Relaxed structures from a DFT study of a (001) superlattice of rutile TiO2 and ZrO2; 5 and 1 cation planes in turn, stress-free

They can include metastable forms, forms that only their symmetry keeps from distorting, and reference structures, such as a clean host or a free molecule. Many lattices were held, and may come from another functional. Learned potentials proposed many of the starting structures, and made any amorphous part.

A crystal, started in the rutile structure (Ti5ZrO12), loosely relaxed in PBEsol with the lattice free:
{"group": "C2/m", "cell": {"a": 6.61, "b": 6.522, "c": 8.989, "beta": 90.03}, "sites": [["O", "4g", 0, 0.3048, 0], ["O", "4i", 0.1862, 0, 0.5013], ["O", "4i", 0.1938, 0, 0.1635], ["O", "4i", 0.1939, 0, 0.8369], ["O", "8j", 0.0009, 0.3, 0.6797], ["Ti", "2a", 0, 0, 0], ["Ti", "4i", 0.0188, 0.5, 0.8388], ["Ti", "4i", 0.0197, 0, 0.6721], ["Zr", "2d", 0, 0.5, 0.5]]}

A crystal, started in the rutile structure (Ti5ZrO12), relaxed in PBEsol with the lattice free:
{"group": "Cmcm", "cell": {"a": 6.519, "b": 6.616, "c": 17.978}, "sites": [["O", "8f", 0, 0.186, 0.5002], ["O", "8f", 0, 0.1915, 0.1681], ["O", "8f", 0, 0.1958, 0.6678], ["O", "8g", 0.1952, 0.4955, 0.25], ["O", "16h", 0.2002, 0.4978, 0.0897], ["Ti", "4c", 0, 0.0191, 0.75], ["Ti", "8f", 0, 0.0135, 0.5856], ["Ti", "8f", 0, 0.4749, 0.1694], ["Zr", "4b", 0, 0.5, 0]]}

A crystal, started in the rutile structure (Ti5ZrO12), relaxed in r2SCAN+rVV10 with the lattice free:
{"group": "Cmcm", "cell": {"a": 6.514, "b": 6.595, "c": 18.046}, "sites": [["O", "8f", 0, 0.1856, 0.5003], ["O", "8f", 0, 0.1927, 0.1681], ["O", "8f", 0, 0.1959, 0.6679], ["O", "8g", 0.1953, 0.4966, 0.25], ["O", "16h", 0.2005, 0.4983, 0.0897], ["Ti", "4c", 0, 0.017, 0.75], ["Ti", "8f", 0, 0.0106, 0.5858], ["Ti", "8f", 0, 0.4792, 0.1694], ["Zr", "4b", 0, 0.5, 0]]}

A crystal, started in the rutile structure (Ti5ZrO12), relaxed in LDA with the lattice free:
{"group": "Cmcm", "cell": {"a": 6.472, "b": 6.533, "c": 17.853}, "sites": [["O", "8f", 0, 0.1857, 0], ["O", "8f", 0, 0.193, 0.1681], ["O", "8f", 0, 0.1969, 0.6679], ["O", "8g", 0.1959, 0.4975, 0.25], ["O", "16h", 0.2007, 0.4988, 0.0899], ["Ti", "4c", 0, 0.0135, 0.75], ["Ti", "8f", 0, 0.0083, 0.5859], ["Ti", "8f", 0, 0.484, 0.1694], ["Zr", "4b", 0, 0.5, 0]]}
